La3AuO6 (P2/m)

La3AuO6 was modelled from La3CuO6 (P-1; itself a constructed crystal) by replacing Cu by Au.

The geometry is from r2SCAN (VASP, 520 eV cutoff) under symmetry constraints. Single-point runs followed with G0W0@r2SCAN (VASP). Values from PBEsol (VASP) follow a separate relaxation.

Computing times, on virtual CPUs of a shared Intel Xeon server
Method | k-points | One run
r2SCAN (VASP) | 7×5×4 | not given
PBEsol (VASP) | 7×5×4 | not given
r2SCAN+rVV10 (VASP) | 7×5×4 | not given
PBEsol0 (VASP) | 4×3×2 | not given
HSE06 (Quantum ESPRESSO) | 4×3×2 | 9.7 min on 16 CPUs
G0W0@r2SCAN (VASP) | 4×3×2 | not given
evGW0@r2SCAN (VASP) | 3×2×2 | not given
One run is the wall time to compute the 10-atom cell from scratch, at fixed geometry with those k-points, plus any analysis of its bands, orbitals and charges, which differs between methods.

The G0W0@r2SCAN k-mesh misses a band edge, which was reached by a step of 0.23 eV along the r2SCAN bands.

data_La3AuO6
_symmetry_space_group_name_H-M 'P2/m'
_symmetry_Int_Tables_number 10
_cell_length_a 3.988
_cell_length_b 5.75
_cell_length_c 6.976
_cell_angle_alpha 90
_cell_angle_beta 104.21
_cell_angle_gamma 90
loop_
_atom_site_label
_atom_site_fract_x
_atom_site_fract_y
_atom_site_fract_z
O1 0.1384 0.25 0.3331
O2 0.5 0.2536 0
Au1 0 0 0.5
La1 0 0 0
La2 0.6141 0.5 0.2738

Property | Method and value
Band gap (eV) | r2SCAN gives 2.12, G0W0@r2SCAN gives 3.65, PBEsol gives 1.80
Formation energy (eV/atom) | r2SCAN gives −2.981, PBEsol gives −2.792
Volume per atom (Å³) | r2SCAN gives 15.51, PBEsol gives 15.12
Bulk modulus (GPa) | r2SCAN gives 123, PBEsol gives 124

In r2SCAN the valence edge is mainly O p and Au d; the conduction edge is mainly Au d and O p. The self-consistent evGW0@r2SCAN in the program VASP gives a band gap of 3.83 eV. Local-orbital vdW-DF2 in the program SIESTA disagrees on the volume per atom, giving 16.93 Å³. PBEsol+D3(BJ) in the program GPAW has no result, as it didn't converge within the allowed steps. TASK in the program GPAW has no result, as it didn't converge within the allowed steps.

At 0 K, PBEsol finds no imaginary vibration at the zone centre.